Relaxed structures from a DFT study of these cases:
- a 2-atom Rh cluster on TiN(111), with a full layer of O in the places of the next N
- a single Rh adatom on TiN(111), with a full layer of O in the places of the next N
- a 3-atom Rh cluster on TiN(111), with a full layer of O in the places of the next N
- a 4-atom Rh cluster on TiN(111), with a full layer of O in the places of the next N
- a 5-atom Rh cluster on TiN(111), with a full layer of O in the places of the next N
- a 6-atom Rh cluster on TiN(111), with a full layer of O in the places of the next N

They can include metastable forms and reference structures, such as a clean host or a free molecule. Learned potentials proposed many of the starting structures, and made any amorphous part.

A slab (N36O24Rh5Ti48, net moment 6.5 μB), relaxed in r2SCAN+rVV10 with the first 48 atoms held:
113
Lattice="10.3475 0 0 -5.1737 8.9612 0 0 0 27.7" pbc="T T F"
O 1.725 0 2
O 6.898 0 2
O -0.862 1.494 2
O 4.311 1.494 2
O 1.725 2.987 2
O 6.898 2.987 2
O -0.862 4.481 2
O 4.311 4.481 2
O -3.449 5.974 2
O 1.725 5.974 2
O -0.862 7.468 2
O 4.311 7.468 2
Ti 3.449 0 2.95
Ti 8.623 0 2.95
Ti 0.862 1.494 2.95
Ti 6.036 1.494 2.95
Ti -1.725 2.987 2.95
Ti 3.449 2.987 2.95
Ti 0.862 4.481 2.95
Ti 6.036 4.481 2.95
Ti -1.725 5.974 2.95
Ti 3.449 5.974 2.95
Ti -4.312 7.468 2.95
Ti 0.862 7.468 2.95
N 0 0 4.17
N 5.174 0 4.17
N 2.587 1.494 4.17
N 7.761 1.494 4.17
N 0 2.987 4.17
N 5.174 2.987 4.17
N -2.587 4.481 4.17
N 2.587 4.481 4.17
N 0 5.974 4.17
N 5.174 5.974 4.17
N -2.587 7.468 4.17
N 2.587 7.468 4.17
Ti 1.725 0 5.389
Ti 6.898 0 5.389
Ti -0.862 1.494 5.389
Ti 4.311 1.494 5.389
Ti 1.725 2.987 5.389
Ti 6.898 2.987 5.389
Ti -0.862 4.481 5.389
Ti 4.311 4.481 5.389
Ti -3.449 5.974 5.389
Ti 1.725 5.974 5.389
Ti -0.862 7.468 5.389
Ti 4.311 7.468 5.389
N 3.45 -0.001 6.613
N 8.626 0.003 6.608
N 0.865 1.493 6.611
N 6.034 1.496 6.611
N -1.726 2.99 6.606
N 3.446 2.985 6.611
N 0.865 4.484 6.607
N 6.03 4.48 6.611
N -1.725 5.977 6.612
N 3.45 5.972 6.611
N -4.311 7.465 6.611
N 0.865 7.472 6.609
Ti 5.172 0.001 7.831
Ti 2.588 1.484 7.835
Ti 7.761 1.499 7.819
Ti -0.003 2.994 7.812
Ti 5.163 2.988 7.834
Ti 2.589 4.476 7.835
Ti 7.754 4.482 7.814
Ti 0.006 5.981 7.814
Ti 5.176 5.979 7.834
Ti -2.592 7.477 7.836
Ti 2.595 7.473 7.825
Ti -5.163 8.955 7.828
N 9.472 1.506 9.041
N 6.89 0.001 9.051
N 4.311 1.496 9.071
N 1.727 3.001 9.056
N 6.905 2.99 9.059
N -0.855 4.47 9.052
N 4.313 4.481 9.067
N 1.722 5.967 9.059
N 6.893 5.97 9.06
N -0.854 7.47 9.059
N 4.311 7.463 9.06
N -3.443 8.956 9.07
Ti 0.853 1.521 10.214
Ti -1.71 5.947 10.242
Ti 3.419 8.952 10.245
Ti 3.457 0.012 10.267
Ti 6.052 1.507 10.275
Ti 3.466 3.001 10.3
Ti 8.617 2.986 10.323
Ti 0.867 4.481 10.326
Ti 6.038 4.463 10.286
Ti 3.436 5.969 10.275
Ti 0.884 7.444 10.282
Ti 6.02 7.47 10.264
O 7.775 1.5 11.249
O -0.012 2.993 11.246
O -2.581 4.483 11.243
O 2.575 4.476 11.25
O -0.003 5.97 11.239
O 2.597 7.476 11.247
O 10.3 0.06 11.256
O 2.546 1.526 11.317
O 5.171 2.98 11.253
O 5.163 5.939 11.343
O -2.56 7.413 11.252
O 0.072 8.955 11.311
Rh 5.511 6.856 13.207
Rh -0.736 8.945 13.189
Rh -0.125 0.236 13.329
Rh 2.194 0.852 13.299
Rh -2.523 7.333 13.346

A slab (N36O24Rh5Ti48, net moment 6.5 μB), relaxed in r2SCAN+rVV10 with the first 48 atoms held:
113
Lattice="10.3475 0 0 -5.1737 8.9612 0 0 0 27.7" pbc="T T F"
O 1.725 0 2
O 6.898 0 2
O -0.862 1.494 2
O 4.311 1.494 2
O 1.725 2.987 2
O 6.898 2.987 2
O -0.862 4.481 2
O 4.311 4.481 2
O -3.449 5.974 2
O 1.725 5.974 2
O -0.862 7.468 2
O 4.311 7.468 2
Ti 3.449 0 2.95
Ti 8.623 0 2.95
Ti 0.862 1.494 2.95
Ti 6.036 1.494 2.95
Ti -1.725 2.987 2.95
Ti 3.449 2.987 2.95
Ti 0.862 4.481 2.95
Ti 6.036 4.481 2.95
Ti -1.725 5.974 2.95
Ti 3.449 5.974 2.95
Ti -4.312 7.468 2.95
Ti 0.862 7.468 2.95
N 0 0 4.17
N 5.174 0 4.17
N 2.587 1.494 4.17
N 7.761 1.494 4.17
N 0 2.987 4.17
N 5.174 2.987 4.17
N -2.587 4.481 4.17
N 2.587 4.481 4.17
N 0 5.974 4.17
N 5.174 5.974 4.17
N -2.587 7.468 4.17
N 2.587 7.468 4.17
Ti 1.725 0 5.389
Ti 6.898 0 5.389
Ti -0.862 1.494 5.389
Ti 4.311 1.494 5.389
Ti 1.725 2.987 5.389
Ti 6.898 2.987 5.389
Ti -0.862 4.481 5.389
Ti 4.311 4.481 5.389
Ti -3.449 5.974 5.389
Ti 1.725 5.974 5.389
Ti -0.862 7.468 5.389
Ti 4.311 7.468 5.389
N 3.446 0.002 6.61
N 0.861 1.496 6.609
N 6.034 1.49 6.609
N -1.723 2.986 6.611
N 3.45 2.987 6.609
N 0.862 4.483 6.61
N 6.042 4.478 6.61
N -1.724 5.977 6.613
N 3.452 5.971 6.609
N -4.309 7.467 6.607
N 0.856 7.467 6.612
N 3.448 8.96 6.607
Ti 2.583 1.5 7.825
Ti 7.758 1.489 7.819
Ti 0.004 2.995 7.838
Ti 5.177 2.986 7.824
Ti -2.576 4.48 7.831
Ti 2.585 4.474 7.829
Ti -0.002 5.967 7.84
Ti 5.181 5.97 7.814
Ti -2.586 7.473 7.839
Ti 2.583 7.463 7.807
Ti -0.011 8.958 7.828
Ti 5.172 8.956 7.817
N 4.315 4.485 9.046
N 6.902 0.007 9.06
N 4.317 1.487 9.064
N 9.475 1.484 9.051
N 1.73 2.989 9.058
N 6.888 2.984 9.059
N -0.867 4.486 9.069
N 1.725 5.983 9.055
N 6.893 5.978 9.065
N -0.858 7.47 9.067
N 4.319 7.48 9.052
N -3.443 8.948 9.059
Ti 0.876 1.468 10.221
Ti 3.458 2.982 10.247
Ti 8.605 2.989 10.246
Ti 0.858 4.48 10.243
Ti 3.46 6.011 10.245
Ti 8.631 0.014 10.32
Ti 6.033 1.509 10.32
Ti 6.004 4.49 10.279
Ti -1.724 5.991 10.267
Ti -4.301 7.468 10.321
Ti 0.877 7.495 10.28
Ti -1.71 8.947 10.299
O 5.179 0.009 11.249
O 7.755 1.481 11.245
O -0.013 2.931 11.239
O 5.168 5.978 11.248
O 2.595 7.47 11.242
O 5.166 8.957 11.247
O 2.587 1.482 11.332
O 5.175 2.989 11.252
O 2.634 4.521 11.262
O 7.715 4.48 11.306
O 0.026 6.009 11.322
O -2.596 7.473 11.256
Rh -1.896 4.362 13.211
Rh 2.261 2.3 13.258
Rh -0.067 2.756 13.343
Rh 2.692 4.659 13.33
Rh 0.365 5.223 13.256

A slab (N36O24Rh5Ti48, net moment 1.1 μB), relaxed in r2SCAN+rVV10 with the first 48 atoms held:
113
Lattice="10.3475 0 0 -5.1737 8.9612 0 0 0 27.7" pbc="T T F"
O 1.725 0 2
O 6.898 0 2
O -0.862 1.494 2
O 4.311 1.494 2
O 1.725 2.987 2
O 6.898 2.987 2
O -0.862 4.481 2
O 4.311 4.481 2
O -3.449 5.974 2
O 1.725 5.974 2
O -0.862 7.468 2
O 4.311 7.468 2
Ti 3.449 0 2.95
Ti 8.623 0 2.95
Ti 0.862 1.494 2.95
Ti 6.036 1.494 2.95
Ti -1.725 2.987 2.95
Ti 3.449 2.987 2.95
Ti 0.862 4.481 2.95
Ti 6.036 4.481 2.95
Ti -1.725 5.974 2.95
Ti 3.449 5.974 2.95
Ti -4.312 7.468 2.95
Ti 0.862 7.468 2.95
N 0 0 4.17
N 5.174 0 4.17
N 2.587 1.494 4.17
N 7.761 1.494 4.17
N 0 2.987 4.17
N 5.174 2.987 4.17
N -2.587 4.481 4.17
N 2.587 4.481 4.17
N 0 5.974 4.17
N 5.174 5.974 4.17
N -2.587 7.468 4.17
N 2.587 7.468 4.17
Ti 1.725 0 5.389
Ti 6.898 0 5.389
Ti -0.862 1.494 5.389
Ti 4.311 1.494 5.389
Ti 1.725 2.987 5.389
Ti 6.898 2.987 5.389
Ti -0.862 4.481 5.389
Ti 4.311 4.481 5.389
Ti -3.449 5.974 5.389
Ti 1.725 5.974 5.389
Ti -0.862 7.468 5.389
Ti 4.311 7.468 5.389
N 3.456 0.005 6.618
N 0.864 1.494 6.607
N 6.021 1.494 6.619
N 3.456 2.982 6.618
N 8.609 2.994 6.592
N 0.874 4.48 6.599
N 6.038 4.479 6.612
N -1.715 5.985 6.608
N 3.459 5.964 6.608
N -4.3 7.469 6.599
N 0.865 7.469 6.613
N 3.435 8.955 6.592
Ti 2.599 1.493 7.839
Ti 7.774 1.493 7.79
Ti -0.021 3.005 7.769
Ti 5.173 3.002 7.838
Ti -2.571 4.497 7.809
Ti 2.592 4.471 7.838
Ti 0.025 5.961 7.809
Ti 5.199 5.987 7.809
Ti -2.581 7.478 7.838
Ti 2.602 7.451 7.809
Ti -0.001 8.947 7.838
Ti 5.152 8.943 7.769
N 6.907 -0.001 9.046
N 9.419 1.494 8.989
N 1.735 3.01 9.034
N 6.907 2.988 9.046
N -0.857 4.476 9.042
N -3.436 5.987 9.05
N 1.737 5.962 9.05
N 4.317 7.473 9.042
N -3.438 8.939 9.034
N 4.309 1.494 9.126
N 4.314 4.454 9.096
N -0.86 7.495 9.096
Ti 0.743 1.493 10.068
Ti 6.054 1.494 10.317
Ti 8.605 3.01 10.302
Ti 0.843 4.45 10.258
Ti 6.077 4.562 10.276
Ti -1.697 5.984 10.257
Ti 3.476 5.966 10.256
Ti 0.903 7.388 10.275
Ti -4.33 7.499 10.257
Ti 3.431 8.94 10.303
Ti 3.507 0.037 10.529
Ti 3.508 2.951 10.528
O 2.313 1.495 11.095
O -0.01 0.032 11.237
O 7.809 1.494 11.225
O -0.009 2.955 11.238
O -2.551 4.487 11.226
O 0.02 5.958 11.235
O 5.193 5.99 11.235
O 2.623 7.462 11.225
O 5.364 3.112 11.318
O 2.566 4.526 11.33
O -2.608 7.423 11.33
O 0.189 8.837 11.318
Rh 4.593 1.494 12.394
Rh 1.39 1.499 12.992
Rh 3.013 3.311 13.04
Rh -2.165 8.642 13.04
Rh 3.159 1.496 14.715

A slab (N36O24Rh5Ti48, net moment 6.4 μB), relaxed in r2SCAN+rVV10 with the first 48 atoms held:
113
Lattice="10.3475 0 0 -5.1737 8.9612 0 0 0 27.7" pbc="T T F"
O 1.725 0 2
O 6.898 0 2
O -0.862 1.494 2
O 4.311 1.494 2
O 1.725 2.987 2
O 6.898 2.987 2
O -0.862 4.481 2
O 4.311 4.481 2
O -3.449 5.974 2
O 1.725 5.974 2
O -0.862 7.468 2
O 4.311 7.468 2
Ti 3.449 0 2.95
Ti 8.623 0 2.95
Ti 0.862 1.494 2.95
Ti 6.036 1.494 2.95
Ti -1.725 2.987 2.95
Ti 3.449 2.987 2.95
Ti 0.862 4.481 2.95
Ti 6.036 4.481 2.95
Ti -1.725 5.974 2.95
Ti 3.449 5.974 2.95
Ti -4.312 7.468 2.95
Ti 0.862 7.468 2.95
N 0 0 4.17
N 5.174 0 4.17
N 2.587 1.494 4.17
N 7.761 1.494 4.17
N 0 2.987 4.17
N 5.174 2.987 4.17
N -2.587 4.481 4.17
N 2.587 4.481 4.17
N 0 5.974 4.17
N 5.174 5.974 4.17
N -2.587 7.468 4.17
N 2.587 7.468 4.17
Ti 1.725 0 5.389
Ti 6.898 0 5.389
Ti -0.862 1.494 5.389
Ti 4.311 1.494 5.389
Ti 1.725 2.987 5.389
Ti 6.898 2.987 5.389
Ti -0.862 4.481 5.389
Ti 4.311 4.481 5.389
Ti -3.449 5.974 5.389
Ti 1.725 5.974 5.389
Ti -0.862 7.468 5.389
Ti 4.311 7.468 5.389
N 8.622 0.002 6.61
N 0.862 1.489 6.61
N 6.039 1.497 6.61
N 3.451 2.986 6.608
N 8.619 2.986 6.61
N 0.863 4.477 6.607
N 6.034 4.484 6.608
N -1.724 5.971 6.607
N 3.449 5.976 6.611
N 0.867 7.466 6.61
N 6.035 7.468 6.611
N -1.721 8.959 6.607
Ti 5.18 0 7.814
Ti 2.591 1.488 7.81
Ti 7.763 1.488 7.836
Ti -0.004 2.982 7.813
Ti 5.177 2.993 7.826
Ti 2.585 4.476 7.818
Ti 7.754 4.48 7.825
Ti 0.001 5.967 7.811
Ti 5.171 5.977 7.828
Ti -2.582 7.466 7.818
Ti 2.599 7.472 7.835
Ti 5.164 8.953 7.833
N 1.737 0.002 9.048
N 1.717 5.965 9.048
N 6.9 0.006 9.062
N 4.304 1.495 9.06
N 9.481 1.496 9.062
N 1.732 2.999 9.051
N 6.9 2.985 9.061
N -0.858 4.488 9.059
N 4.314 4.471 9.059
N -3.441 5.968 9.059
N -0.876 7.468 9.052
N 4.308 7.475 9.071
Ti 0.874 1.536 10.242
Ti 3.456 5.956 10.24
Ti -4.296 7.455 10.239
Ti 0.826 7.481 10.239
Ti 3.448 0.01 10.314
Ti 8.615 0.017 10.288
Ti 6.022 1.5 10.273
Ti -1.719 3.006 10.273
Ti 3.455 2.996 10.312
Ti 0.861 4.491 10.313
Ti 6.048 4.465 10.289
Ti -1.729 5.979 10.313
O 0.065 0.029 11.248
O 2.586 1.487 11.243
O 0.007 2.987 11.237
O 5.165 2.991 11.244
O -2.584 4.491 11.244
O 2.575 4.475 11.246
O 0.006 5.971 11.244
O 2.531 7.426 11.248
O -2.575 7.476 11.245
O -0.003 8.957 11.237
O 7.733 1.544 11.327
O 5.193 5.943 11.315
Rh 8.232 0.679 13.179
Rh 4.806 6.604 13.288
Rh 2.468 7.24 13.295
Rh -4.918 8.945 13.294
Rh 3.884 8.206 15.082

A slab (N36O24Rh5Ti48), relaxed in r2SCAN+rVV10 with the first 48 atoms held:
113
Lattice="10.3475 0 0 -5.1737 8.9612 0 0 0 27.7" pbc="T T F"
O 1.725 0 2
O 6.898 0 2
O -0.862 1.494 2
O 4.311 1.494 2
O 1.725 2.987 2
O 6.898 2.987 2
O -0.862 4.481 2
O 4.311 4.481 2
O -3.449 5.974 2
O 1.725 5.974 2
O -0.862 7.468 2
O 4.311 7.468 2
Ti 3.449 0 2.95
Ti 8.623 0 2.95
Ti 0.862 1.494 2.95
Ti 6.036 1.494 2.95
Ti -1.725 2.987 2.95
Ti 3.449 2.987 2.95
Ti 0.862 4.481 2.95
Ti 6.036 4.481 2.95
Ti -1.725 5.974 2.95
Ti 3.449 5.974 2.95
Ti -4.312 7.468 2.95
Ti 0.862 7.468 2.95
N 0 0 4.17
N 5.174 0 4.17
N 2.587 1.494 4.17
N 7.761 1.494 4.17
N 0 2.987 4.17
N 5.174 2.987 4.17
N -2.587 4.481 4.17
N 2.587 4.481 4.17
N 0 5.974 4.17
N 5.174 5.974 4.17
N -2.587 7.468 4.17
N 2.587 7.468 4.17
Ti 1.725 0 5.389
Ti 6.898 0 5.389
Ti -0.862 1.494 5.389
Ti 4.311 1.494 5.389
Ti 1.725 2.987 5.389
Ti 6.898 2.987 5.389
Ti -0.862 4.481 5.389
Ti 4.311 4.481 5.389
Ti -3.449 5.974 5.389
Ti 1.725 5.974 5.389
Ti -0.862 7.468 5.389
Ti 4.311 7.468 5.389
N 3.447 0 6.617
N 0.872 1.484 6.6
N 6.029 1.488 6.607
N -1.725 2.988 6.608
N 3.45 2.976 6.607
N 0.869 4.461 6.588
N 6.049 4.503 6.605
N -1.731 5.987 6.615
N 3.449 5.971 6.607
N -4.3 7.468 6.617
N 0.851 7.473 6.598
N 3.429 8.958 6.589
Ti 7.744 1.478 7.795
Ti 0.019 2.959 7.794
Ti 5.2 3.024 7.757
Ti -2.572 4.491 7.806
Ti 2.581 4.452 7.795
Ti 0.019 5.934 7.762
Ti 5.171 5.989 7.814
Ti 2.557 7.465 7.778
Ti 5.125 8.96 7.77
Ti 5.133 0.008 7.866
Ti 2.605 1.463 7.878
Ti -2.568 7.508 7.874
N -0.755 7.364 8.944
N 1.591 0.034 8.968
N 6.883 0.004 9.045
N 9.475 1.492 9.039
N 4.346 1.554 9.008
N 1.73 2.983 9.04
N 6.895 2.999 9.041
N 4.323 4.486 9.04
N 1.726 5.968 9.031
N -0.872 4.484 9.056
N -3.446 5.978 9.07
N 4.315 7.469 9.06
Ti 0.92 1.49 10.226
Ti 3.46 2.938 10.242
Ti 0.797 7.534 10.246
Ti 5.942 1.458 10.295
Ti 8.635 2.941 10.301
Ti 0.88 4.442 10.262
Ti 6.05 4.504 10.345
Ti 3.403 5.987 10.308
Ti 3.422 8.958 10.268
Ti -1.725 6.054 10.384
Ti -4.226 7.526 10.384
O -2.321 7.831 10.704
O 7.749 1.494 11.196
O -0.021 2.992 11.203
O 5.178 2.988 11.228
O 2.582 4.498 11.191
O 2.577 7.46 11.198
O 5.228 0.017 11.304
O 10.281 0.05 11.299
O 7.817 4.352 11.304
O 0.079 5.95 11.279
O 5.028 5.96 11.284
O 2.562 1.633 11.364
Ti -1.965 8.937 12.149
Rh 6.832 5.951 12.319
Rh -4.078 8.286 12.94
Rh -1.161 6.229 12.966
Rh -0.826 8.404 14.02
Rh -2.765 7.083 14.672

A slab (N36O24Rh5Ti48, net moment 6.2 μB), relaxed in RPBE with the first 48 atoms held:
113
Lattice="10.3475 0 0 -5.1737 8.9612 0 0 0 27.7" pbc="T T F"
O 1.725 0 2
O 6.898 0 2
O -0.862 1.494 2
O 4.311 1.494 2
O 1.725 2.987 2
O 6.898 2.987 2
O -0.862 4.481 2
O 4.311 4.481 2
O -3.449 5.974 2
O 1.725 5.974 2
O -0.862 7.468 2
O 4.311 7.468 2
Ti 3.449 0 2.95
Ti 8.623 0 2.95
Ti 0.862 1.494 2.95
Ti 6.036 1.494 2.95
Ti -1.725 2.987 2.95
Ti 3.449 2.987 2.95
Ti 0.862 4.481 2.95
Ti 6.036 4.481 2.95
Ti -1.725 5.974 2.95
Ti 3.449 5.974 2.95
Ti -4.312 7.468 2.95
Ti 0.862 7.468 2.95
N 0 0 4.17
N 5.174 0 4.17
N 2.587 1.494 4.17
N 7.761 1.494 4.17
N 0 2.987 4.17
N 5.174 2.987 4.17
N -2.587 4.481 4.17
N 2.587 4.481 4.17
N 0 5.974 4.17
N 5.174 5.974 4.17
N -2.587 7.468 4.17
N 2.587 7.468 4.17
Ti 1.725 0 5.389
Ti 6.898 0 5.389
Ti -0.862 1.494 5.389
Ti 4.311 1.494 5.389
Ti 1.725 2.987 5.389
Ti 6.898 2.987 5.389
Ti -0.862 4.481 5.389
Ti 4.311 4.481 5.389
Ti -3.449 5.974 5.389
Ti 1.725 5.974 5.389
Ti -0.862 7.468 5.389
Ti 4.311 7.468 5.389
N 3.449 -0.001 6.643
N 8.627 0.002 6.642
N 0.864 1.491 6.644
N 6.034 1.496 6.643
N 3.446 2.984 6.644
N 8.621 2.988 6.64
N 0.865 4.482 6.641
N 6.03 4.481 6.643
N -1.725 5.977 6.643
N 3.449 5.973 6.645
N -4.311 7.466 6.643
N 0.865 7.472 6.641
Ti 5.17 0.001 7.88
Ti 2.589 1.484 7.888
Ti 7.759 1.493 7.875
Ti -0.001 2.989 7.868
Ti 5.165 2.99 7.887
Ti 2.592 4.476 7.886
Ti 7.754 4.482 7.867
Ti 0.004 5.979 7.865
Ti 5.176 5.981 7.887
Ti -2.593 7.477 7.889
Ti 2.59 7.473 7.88
Ti -5.166 8.954 7.884
N 6.892 0.001 9.127
N 4.314 1.5 9.139
N 9.474 1.504 9.121
N 1.726 2.998 9.131
N 6.902 2.989 9.133
N -0.856 4.471 9.123
N 4.311 4.48 9.142
N 1.724 5.969 9.134
N 6.892 5.969 9.133
N -0.852 7.466 9.126
N 4.31 7.464 9.137
N -3.451 8.958 9.138
Ti 3.449 0.008 10.335
Ti 0.857 1.509 10.32
Ti -1.713 5.954 10.328
Ti 3.428 8.954 10.349
Ti 6.042 1.5 10.369
Ti 3.461 2.993 10.393
Ti 8.614 2.984 10.413
Ti 0.867 4.482 10.419
Ti 6.033 4.47 10.384
Ti 3.445 5.973 10.374
Ti 0.877 7.456 10.376
Ti 6.03 7.472 10.357
O 10.306 0.048 11.418
O 7.767 1.502 11.371
O -0.011 2.997 11.365
O 5.17 2.985 11.375
O -2.58 4.48 11.362
O 2.577 4.477 11.373
O 0 5.967 11.358
O -2.545 7.426 11.39
O 2.589 7.476 11.369
O 2.564 1.501 11.45
O 5.171 5.956 11.484
O 0.032 8.957 11.468
Rh 2.289 0.842 13.531
Rh 5.594 6.777 13.464
Rh -2.416 7.306 13.539
Rh -0.582 8.937 13.474
Rh -0.049 0.194 13.555

A slab (N36O24Rh5Ti48, net moment 4 μB), relaxed in PBEsol with the first 48 atoms held:
113
Lattice="10.3475 0 0 -5.1737 8.9612 0 0 0 27.7" pbc="T T F"
O 1.725 0 2
O 6.898 0 2
O -0.862 1.494 2
O 4.311 1.494 2
O 1.725 2.987 2
O 6.898 2.987 2
O -0.862 4.481 2
O 4.311 4.481 2
O -3.449 5.974 2
O 1.725 5.974 2
O -0.862 7.468 2
O 4.311 7.468 2
Ti 3.449 0 2.95
Ti 8.623 0 2.95
Ti 0.862 1.494 2.95
Ti 6.036 1.494 2.95
Ti -1.725 2.987 2.95
Ti 3.449 2.987 2.95
Ti 0.862 4.481 2.95
Ti 6.036 4.481 2.95
Ti -1.725 5.974 2.95
Ti 3.449 5.974 2.95
Ti -4.312 7.468 2.95
Ti 0.862 7.468 2.95
N 0 0 4.17
N 5.174 0 4.17
N 2.587 1.494 4.17
N 7.761 1.494 4.17
N 0 2.987 4.17
N 5.174 2.987 4.17
N -2.587 4.481 4.17
N 2.587 4.481 4.17
N 0 5.974 4.17
N 5.174 5.974 4.17
N -2.587 7.468 4.17
N 2.587 7.468 4.17
Ti 1.725 0 5.389
Ti 6.898 0 5.389
Ti -0.862 1.494 5.389
Ti 4.311 1.494 5.389
Ti 1.725 2.987 5.389
Ti 6.898 2.987 5.389
Ti -0.862 4.481 5.389
Ti 4.311 4.481 5.389
Ti -3.449 5.974 5.389
Ti 1.725 5.974 5.389
Ti -0.862 7.468 5.389
Ti 4.311 7.468 5.389
N 8.63 0.001 6.596
N 0.866 1.488 6.6
N 6.035 1.494 6.593
N 3.447 2.985 6.593
N 8.62 2.988 6.591
N 0.864 4.483 6.59
N 6.029 4.484 6.597
N -1.729 5.981 6.598
N 3.453 5.975 6.598
N -4.309 7.468 6.603
N 0.864 7.472 6.594
N -1.727 8.959 6.601
Ti 5.172 0.003 7.801
Ti 2.593 1.49 7.803
Ti 7.76 1.494 7.793
Ti -0.001 2.991 7.781
Ti 5.166 2.986 7.802
Ti 2.588 4.476 7.796
Ti 7.757 4.483 7.783
Ti 0.002 5.979 7.781
Ti 5.179 5.986 7.822
Ti -2.594 7.478 7.826
Ti 2.588 7.473 7.794
Ti -5.165 8.955 7.817
N 6.894 0 9.008
N 4.314 1.502 9.024
N 9.471 1.507 9.005
N 1.724 3.004 9.011
N 6.905 2.989 9.013
N -0.855 4.47 9.007
N 4.309 4.478 9.016
N 1.72 5.968 9.015
N 6.886 5.979 9.044
N -0.85 7.467 9.018
N 4.323 7.465 9.046
N -3.453 8.942 9.058
Ti 3.465 0.022 10.207
Ti 0.853 1.523 10.171
Ti 6.048 1.506 10.221
Ti 3.469 3.011 10.244
Ti 6.044 4.452 10.228
Ti -1.709 5.931 10.197
Ti 3.432 5.973 10.221
Ti 0.871 7.452 10.227
Ti 3.405 8.949 10.21
Ti 8.617 2.975 10.262
Ti 0.863 4.481 10.276
Ti 6.017 7.448 10.336
O 10.278 0.111 11.248
O 7.767 1.505 11.198
O -0.013 3.005 11.192
O 5.167 2.975 11.196
O -2.578 4.472 11.189
O 2.566 4.472 11.189
O 0.005 5.964 11.186
O -2.485 7.427 11.218
O 2.584 7.471 11.194
O 2.562 1.546 11.258
O 5.097 5.85 11.298
O 0.08 8.958 11.282
Rh 5.695 6.898 12.926
Rh 4.519 0.091 13.14
Rh -0.021 0.237 13.223
Rh 2.248 0.889 13.158
Rh -2.402 7.413 13.245

A slab (N36O24Rh5Ti48), relaxed in RPBE with the first 48 atoms held:
113
Lattice="10.3475 0 0 -5.1737 8.9612 0 0 0 27.7" pbc="T T F"
O 1.725 0 2
O 6.898 0 2
O -0.862 1.494 2
O 4.311 1.494 2
O 1.725 2.987 2
O 6.898 2.987 2
O -0.862 4.481 2
O 4.311 4.481 2
O -3.449 5.974 2
O 1.725 5.974 2
O -0.862 7.468 2
O 4.311 7.468 2
Ti 3.449 0 2.95
Ti 8.623 0 2.95
Ti 0.862 1.494 2.95
Ti 6.036 1.494 2.95
Ti -1.725 2.987 2.95
Ti 3.449 2.987 2.95
Ti 0.862 4.481 2.95
Ti 6.036 4.481 2.95
Ti -1.725 5.974 2.95
Ti 3.449 5.974 2.95
Ti -4.312 7.468 2.95
Ti 0.862 7.468 2.95
N 0 0 4.17
N 5.174 0 4.17
N 2.587 1.494 4.17
N 7.761 1.494 4.17
N 0 2.987 4.17
N 5.174 2.987 4.17
N -2.587 4.481 4.17
N 2.587 4.481 4.17
N 0 5.974 4.17
N 5.174 5.974 4.17
N -2.587 7.468 4.17
N 2.587 7.468 4.17
Ti 1.725 0 5.389
Ti 6.898 0 5.389
Ti -0.862 1.494 5.389
Ti 4.311 1.494 5.389
Ti 1.725 2.987 5.389
Ti 6.898 2.987 5.389
Ti -0.862 4.481 5.389
Ti 4.311 4.481 5.389
Ti -3.449 5.974 5.389
Ti 1.725 5.974 5.389
Ti -0.862 7.468 5.389
Ti 4.311 7.468 5.389
N 3.455 0.005 6.649
N 0.865 1.494 6.643
N 6.019 1.494 6.649
N 3.455 2.983 6.649
N 8.61 2.995 6.626
N 0.874 4.479 6.632
N 6.037 4.479 6.643
N -1.714 5.984 6.639
N 3.459 5.965 6.639
N -4.3 7.469 6.632
N 0.864 7.47 6.642
N 3.436 8.954 6.626
Ti 7.769 1.494 7.84
Ti -0.02 3.004 7.822
Ti 5.154 8.944 7.822
Ti 2.599 1.494 7.891
Ti 5.173 3.003 7.892
Ti -2.575 4.503 7.862
Ti 2.593 4.473 7.893
Ti 0.026 5.96 7.862
Ti 5.2 5.989 7.862
Ti 2.598 7.446 7.862
Ti -2.58 7.476 7.893
Ti 0 8.946 7.892
N 6.907 0.001 9.114
N 9.437 1.494 9.067
N 1.732 3.002 9.113
N 6.907 2.987 9.115
N -0.859 4.481 9.116
N -3.438 5.99 9.123
N 1.736 5.959 9.123
N 4.314 7.468 9.116
N -3.442 8.947 9.113
N 4.306 1.494 9.193
N 4.308 4.45 9.168
N -0.866 7.498 9.168
Ti 0.759 1.494 10.217
Ti 6.068 4.556 10.349
Ti 0.894 7.393 10.349
Ti 6.042 1.494 10.396
Ti 8.598 3.015 10.4
Ti 0.849 4.457 10.356
Ti -1.703 5.991 10.352
Ti 3.471 5.957 10.352
Ti -4.325 7.492 10.357
Ti 3.425 8.933 10.399
Ti 3.501 0.052 10.636
Ti 3.501 2.935 10.636
O 2.338 1.494 11.225
O 10.319 0.018 11.336
O 7.809 1.494 11.342
O -0.028 2.97 11.336
O -2.552 4.49 11.348
O 2.622 7.459 11.348
O 5.357 3.116 11.44
O 0.017 5.957 11.356
O 5.191 5.992 11.356
O 0.184 8.833 11.439
O 2.568 4.496 11.483
O -2.606 7.452 11.483
Rh 4.601 1.494 12.57
Rh 3.027 3.291 13.312
Rh -2.146 8.656 13.311
Rh 1.426 1.493 13.742
Rh 3.511 1.493 15.027
